Relaxed structures: Pnma PtSi(011) on I4/mmm K2HgO2(110)

2 cells of PtSi(011) on 2 of K2HgO2(110), with [100] along [1-10]; the film is strained by +0.8% and −2.8% in the plane and +1.3% along its normal. The learned potential PET-MAD placed the film on the substrate, for up to three pairs of terminations. DFT then relaxed up to 6 Å on each side of the interface, with the rest of the substrate held and the rest of the film rigid, and the same atoms of each slab alone.

The interface (14 Hg, 28 K, 28 O, 32 Pt and 32 Si atoms), relaxed in r2SCAN+rVV10:
134
Lattice="5.4532 0 0 0 13.988 0 0 0 44.8" pbc="T T F"
K 2.727 2.414 7.243
K 0.003 4.574 7.245
K 0 9.409 7.243
K 2.73 11.569 7.245
O 5.451 1.968 7.28
O 2.728 5.021 7.28
Hg 2.73 6.991 7.273
O 2.724 8.962 7.28
O 0.002 12.015 7.28
Hg 0.004 13.985 7.273
Hg 2.728 0 9.963
O 2.721 1.975 9.956
K 5.452 2.392 10.002
K 2.728 4.604 10
O 0.001 5.02 9.961
Hg 0.002 6.994 9.963
O 5.448 8.969 9.956
K 2.725 9.386 10.002
K 0.001 11.598 10
O 2.727 12.014 9.961
Hg 0 0 12.721
O 0 1.986 12.721
K 2.727 2.377 12.721
K 0 4.617 12.721
O 2.727 5.008 12.721
Hg 2.727 6.994 12.721
O 2.727 8.98 12.721
K 0 9.371 12.721
K 2.727 11.611 12.721
O 0 12.002 12.721
Hg 2.727 0 15.447
O 2.727 1.986 15.447
K 0 2.377 15.447
K 2.727 4.617 15.447
O 0 5.008 15.447
Hg 0 6.994 15.447
O 0 8.98 15.447
K 2.727 9.371 15.447
K 0 11.611 15.447
O 2.727 12.002 15.447
Hg 0 0 18.174
O 0 1.986 18.174
K 2.727 2.377 18.174
K 0 4.617 18.174
O 2.727 5.008 18.174
Hg 2.727 6.994 18.174
O 2.727 8.98 18.174
K 0 9.371 18.174
K 2.727 11.611 18.174
O 0 12.002 18.174
O 2.865 1.92 20.735
K 2.842 4.546 20.739
K 0.12 2.394 20.852
O 0.14 5.038 20.917
K 5.251 11.593 20.934
Hg 2.65 13.966 20.918
K 2.67 9.371 20.968
Hg 0.056 7.013 21.053
O 2.465 12.008 21.118
O 5.422 9.009 21.161
Hg 2.947 6.746 23.056
O 0.43 1.984 23.278
K 3.105 2.356 23.356
K 1.729 12.213 23.936
K 0.652 4.521 24.038
K 5.33 9.066 24.173
O 3.626 4.606 24.709
O 4.166 11.52 24.716
O 2.529 8.428 24.811
Hg 0.118 1.012 25.039
Si 3.575 4.646 26.299
Si 2.905 8.181 26.341
Si 3.831 11.592 26.272
Si 2.817 1.105 26.351
Pt 4.718 13.714 27.248
Pt 4.644 6.732 27.266
Pt 1.919 3.205 27.365
Pt 1.992 10.241 27.363
Pt 4.625 2.65 27.491
Pt 1.967 6.117 27.454
Pt 4.66 9.623 27.497
Pt 2.035 13.066 27.471
Si 0.166 4.705 28.212
Si 0.988 8.178 28.233
Si 0.998 1.139 28.325
Si 0.218 11.678 28.274
Si 2.997 2.852 29.435
Si 3.681 6.35 29.402
Si 3.679 13.345 29.382
Si 2.998 9.851 29.45
Pt 4.722 1.398 30.281
Pt 1.979 4.919 30.305
Pt 4.706 8.4 30.288
Pt 1.993 11.91 30.305
Pt 4.716 4.32 30.55
Pt 1.965 7.81 30.548
Pt 1.988 0.833 30.625
Pt 4.732 11.319 30.582
Si 0.998 2.91 31.447
Si 0.23 6.387 31.439
Si 1.007 9.88 31.444
Si 0.238 13.387 31.451
Si 3.748 1.177 32.508
Si 2.963 4.673 32.504
Si 3.748 8.171 32.508
Si 2.963 11.667 32.504
Pt 4.714 3.245 33.403
Pt 1.994 6.737 33.395
Pt 4.714 10.239 33.403
Pt 1.994 13.731 33.395
Pt 2.002 2.676 33.662
Pt 4.707 6.177 33.669
Pt 2.002 9.67 33.662
Pt 4.707 13.171 33.669
Si 0.28 1.233 34.564
Si 0.978 4.728 34.562
Si 0.28 8.227 34.564
Si 0.978 11.722 34.562
Si 3.727 2.963 35.695
Si 2.983 6.459 35.694
Si 3.727 9.957 35.695
Si 2.983 13.453 35.694
Pt 1.955 1.514 36.478
Pt 4.75 5.011 36.487
Pt 1.955 8.508 36.478
Pt 4.75 12.005 36.487
Pt 4.715 0.927 36.691
Pt 1.992 4.424 36.689
Pt 4.715 7.921 36.691
Pt 1.992 11.418 36.689
Si 0.199 3 37.544
Si 1.061 6.497 37.543
Si 0.199 9.994 37.544
Si 1.061 13.491 37.543

The strained slab of Pnma PtSi(011) alone (32 Pt and 32 Si atoms), relaxed in r2SCAN+rVV10:
64
Lattice="5.4532 0 0 0 13.988 0 0 0 25.6" pbc="T T F"
Si 2.943 1.109 7.152
Si 3.76 4.606 7.153
Si 2.943 8.104 7.152
Si 3.76 11.6 7.153
Pt 1.995 3.186 8.123
Pt 4.708 6.682 8.124
Pt 1.995 10.179 8.123
Pt 4.708 13.676 8.124
Pt 4.675 2.558 8.306
Pt 2.028 6.055 8.304
Pt 4.675 9.552 8.306
Pt 2.028 13.049 8.304
Si 1.016 1.129 9.05
Si 1.016 8.123 9.05
Si 0.235 4.626 9.052
Si 0.235 11.62 9.052
Si 3.025 2.849 10.213
Si 3.679 6.346 10.213
Si 3.025 9.843 10.212
Si 3.679 13.34 10.213
Pt 4.708 1.396 11.143
Pt 1.995 4.892 11.138
Pt 4.708 8.39 11.143
Pt 1.995 11.886 11.138
Pt 1.97 0.819 11.366
Pt 4.733 4.317 11.372
Pt 1.97 7.813 11.366
Pt 4.733 11.312 11.372
Si 1.012 2.883 12.255
Si 0.239 6.381 12.258
Si 1.012 9.877 12.255
Si 0.239 13.375 12.258
Si 3.745 1.153 13.325
Si 2.961 4.649 13.322
Si 3.745 8.147 13.325
Si 2.961 11.643 13.322
Pt 4.711 3.221 14.221
Pt 1.991 6.713 14.213
Pt 4.711 10.215 14.221
Pt 1.991 13.707 14.213
Pt 1.999 2.652 14.48
Pt 4.704 6.153 14.487
Pt 1.999 9.646 14.48
Pt 4.704 13.147 14.487
Si 0.277 1.209 15.382
Si 0.975 4.704 15.38
Si 0.277 8.203 15.382
Si 0.975 11.698 15.38
Si 3.724 2.938 16.513
Si 2.98 6.435 16.512
Si 3.724 9.932 16.513
Si 2.98 13.429 16.512
Pt 1.952 1.49 17.296
Pt 4.747 4.987 17.305
Pt 1.952 8.484 17.296
Pt 4.747 11.981 17.305
Pt 4.712 0.903 17.509
Pt 1.989 4.4 17.507
Pt 4.712 7.897 17.509
Pt 1.989 11.394 17.507
Si 0.196 2.975 18.362
Si 1.058 6.472 18.36
Si 0.196 9.969 18.362
Si 1.058 13.466 18.36
